Relaxed point defects in KNbMo2Se6 (P-62m)

Each is one defect in a periodic cell, named by the atoms that it adds and removes. Nearby atoms may have rearranged, and its site needn't be the most stable one. Unless it was free, the lattice is the bulk crystal's, which may come from another functional.

One Se vacancy (K6Mo12Nb6Se35), relaxed in r2SCAN:
59
Lattice="-8.8125 -5.0879 0 8.8125 -5.0879 0 0 0 17.216" pbc="T T T"
Mo -5.965 -6.71 0.026
Nb -8.803 -5.088 0.028
Mo -5.965 -3.466 0.026
Mo -0.032 -6.815 0.062
Mo 5.816 -6.785 0.09
Nb -3.009 -5.088 0.062
Nb 2.882 -5.088 0.098
Mo -0.032 -3.361 0.062
Mo 5.816 -3.391 0.09
Se -1.009 -8.473 1.707
Se 1.881 -6.918 1.714
Se -4.052 -6.77 1.71
Se -0.97 -5.088 1.686
Se 4.886 -5.088 1.741
Se -4.052 -3.406 1.71
Se 1.881 -3.258 1.714
Se -1.009 -1.702 1.707
K -8.573 -5.088 4.266
K -2.89 -5.088 4.342
K 2.892 -5.088 4.334
Se -0.958 -8.445 6.984
Se -3.899 -6.824 6.992
Se 1.976 -6.826 6.994
Se -6.761 -5.088 6.997
Se -0.892 -5.088 6.992
Se 4.977 -5.088 6.987
Se -3.899 -3.352 6.992
Se 1.976 -3.35 6.994
Se -0.958 -1.73 6.984
Mo -2.896 -8.482 8.633
Mo -5.833 -6.784 8.641
Mo 0.039 -6.786 8.636
Nb -8.771 -5.088 8.635
Nb -2.897 -5.088 8.637
Nb 2.977 -5.088 8.637
Mo -5.833 -3.391 8.641
Mo 0.039 -3.39 8.636
Mo -2.896 -1.693 8.633
Se -0.963 -8.441 10.278
Se -3.896 -6.826 10.282
Se 1.974 -6.823 10.283
Se -6.769 -5.088 10.286
Se -0.895 -5.088 10.283
Se 4.981 -5.088 10.282
Se -3.896 -3.35 10.282
Se 1.974 -3.353 10.283
Se -0.963 -1.734 10.278
K 8.785 -5.088 12.942
K -2.942 -5.088 12.963
K 2.943 -5.088 12.961
Se -1.065 -8.469 15.637
Se -4.015 -6.834 15.639
Se 1.906 -6.832 15.639
Se -6.869 -5.088 15.57
Se -4.015 -3.342 15.639
Se 1.906 -3.344 15.639
Se -1.065 -1.706 15.637
Se -0.977 -5.088 15.65
Se 4.874 -5.088 15.678
